Relaxed crystal structures

SrCaAg2 (Pmma), relaxed in r2SCAN:
{"group": "Pmma", "cell": {"a": 4.698, "b": 4.27, "c": 11.67}, "sites": [["Sr", "2e", 0.25, 0, 0.1491], ["Ca", "2f", 0.25, 0.5, 0.6316], ["Ag", "2e", 0.25, 0, 0.4319], ["Ag", "2f", 0.25, 0.5, 0.9274]]}

SrCaCu2 (Pmma), relaxed in r2SCAN:
{"group": "Pmma", "cell": {"a": 4.297, "b": 4.314, "c": 11.207}, "sites": [["Sr", "2e", 0.25, 0, 0.1491], ["Ca", "2f", 0.25, 0.5, 0.6307], ["Cu", "2e", 0.25, 0, 0.4478], ["Cu", "2f", 0.25, 0.5, 0.9454]]}

BaCaAg2 (Pmma), relaxed in r2SCAN:
{"group": "Pmma", "cell": {"a": 4.761, "b": 4.397, "c": 12.112}, "sites": [["Ba", "2e", 0.25, 0, 0.1553], ["Ca", "2f", 0.25, 0.5, 0.6225], ["Ag", "2e", 0.25, 0, 0.4361], ["Ag", "2f", 0.25, 0.5, 0.928]]}

SrMgAg2 (Pmma), relaxed in r2SCAN:
{"group": "Pmma", "cell": {"a": 4.543, "b": 3.869, "c": 11.592}, "sites": [["Sr", "2e", 0.25, 0, 0.1686], ["Mg", "2f", 0.25, 0.5, 0.6213], ["Ag", "2e", 0.25, 0, 0.4341], ["Ag", "2f", 0.25, 0.5, 0.9277]]}

SrCaAu2 (Pmma), relaxed in r2SCAN:
{"group": "Pmma", "cell": {"a": 4.643, "b": 4.156, "c": 11.361}, "sites": [["Sr", "2e", 0.25, 0, 0.1461], ["Ca", "2f", 0.25, 0.5, 0.6316], ["Au", "2e", 0.25, 0, 0.4254], ["Au", "2f", 0.25, 0.5, 0.9176]]}

SrCaSn2 (Pmma), relaxed in r2SCAN:
{"group": "Pmma", "cell": {"a": 4.454, "b": 4.961, "c": 11.841}, "sites": [["Sr", "2e", 0.25, 0, 0.1375], ["Ca", "2f", 0.25, 0.5, 0.6308], ["Sn", "2e", 0.25, 0, 0.4191], ["Sn", "2f", 0.25, 0.5, 0.9185]]}
